Relaxed point defects in LiGaO2 (R-3m)

Each is one defect in a periodic cell, named by the atoms that it adds and removes. Nearby atoms may have rearranged, and its site needn't be the most stable one. Unless it was free, the lattice is the bulk crystal's, which may come from another functional.

One Ga vacancy (Ga23Li24O48, net moment 3 μB), relaxed in r2SCAN:
95
Lattice="2.9079 -8.3943 -4.8029 5.8157 -6.7154 4.8029 4.3618 -20.9858 9.6058" pbc="T T T"
Ga 4.365 -9.236 -2.375
Ga 2.91 -6.712 -2.377
O 5.816 -13.431 -1.317
O 4.368 -10.915 -1.319
O 2.908 -8.395 -1.301
Li 5.815 -15.185 -0.09
Li 4.362 -12.591 0
Li 7.276 -12.618 0.003
Li 1.422 -2.503 0.004
Li 2.909 -9.998 0.09
Li 4.289 -7.602 0.099
O 7.267 -19.313 1.319
O 5.815 -16.788 1.301
O 8.729 -16.782 1.334
O 4.356 -14.268 1.319
O 7.281 -14.269 1.335
O 5.823 -11.758 1.325
O 4.447 -9.287 1.289
O 2.907 -6.62 1.292
O 1.451 -4.192 1.326
Ga 7.275 -20.991 2.403
Ga 5.813 -18.471 2.377
Ga 8.72 -18.464 2.403
Ga 4.359 -15.947 2.375
Ga 7.27 -15.949 2.401
Ga 5.819 -13.435 2.4
Ga 4.353 -10.894 2.398
Ga 7.265 -10.907 2.4
Ga 5.784 -8.395 2.405
Ga 1.463 -5.895 2.405
Ga 4.35 -5.896 2.408
Ga 2.909 -3.365 2.403
O 7.268 -22.667 3.476
O 10.092 -22.612 3.514
O 5.813 -20.148 3.475
O 8.717 -20.14 3.477
O 4.36 -17.626 3.46
O 7.258 -17.629 3.468
O 5.81 -15.117 3.469
O 4.365 -12.597 3.477
O 7.272 -12.585 3.484
O 2.909 -10.169 3.511
O 5.815 -10.072 3.485
O 4.448 -7.502 3.52
Li 10.25 -24.296 4.704
Li 4.298 -9.193 4.717
Li 7.343 -29.332 4.844
Li 8.743 -26.839 4.803
Li 7.298 -24.339 4.797
Li 5.788 -21.83 4.809
Li 8.647 -21.78 4.829
Li 7.263 -19.281 4.8
Li 5.742 -16.837 4.762
Li 4.394 -14.285 4.799
Li 2.908 -11.849 4.836
Li 5.816 -11.752 4.803
Li 7.334 -14.311 4.888
O 8.725 -28.543 6.145
O 7.272 -26.02 6.13
O 10.177 -26.032 6.121
O 5.818 -23.502 6.13
O 8.716 -23.497 6.117
O 7.265 -20.984 6.124
O 5.811 -18.473 6.123
O 8.724 -18.468 6.12
O 4.36 -15.954 6.123
O 7.183 -16.002 6.086
O 2.906 -13.435 6.127
O 5.816 -13.432 6.12
Ga 11.638 -30.223 7.2
Ga 10.175 -27.706 7.223
Ga 8.726 -25.178 7.186
Ga 7.263 -22.661 7.208
Ga 5.81 -20.146 7.201
Ga 8.722 -20.139 7.203
Ga 4.367 -17.628 7.207
Ga 7.282 -17.608 7.197
Ga 5.848 -15.109 7.201
O 11.636 -31.9 8.285
O 10.186 -29.387 8.291
O 8.724 -26.852 8.287
O 7.272 -24.34 8.281
O 5.818 -21.821 8.285
O 8.721 -21.825 8.277
O 4.367 -19.301 8.285
O 7.269 -19.309 8.281
O 5.819 -16.788 8.285
Li 10.254 -31.104 9.579
Li 10.158 -26.046 9.606
Li 7.269 -25.926 9.572
Li 8.718 -23.491 9.6
Li 7.276 -20.999 9.611
O 10.174 -27.702 10.927
O 8.725 -25.181 10.931
O 7.272 -22.665 10.935
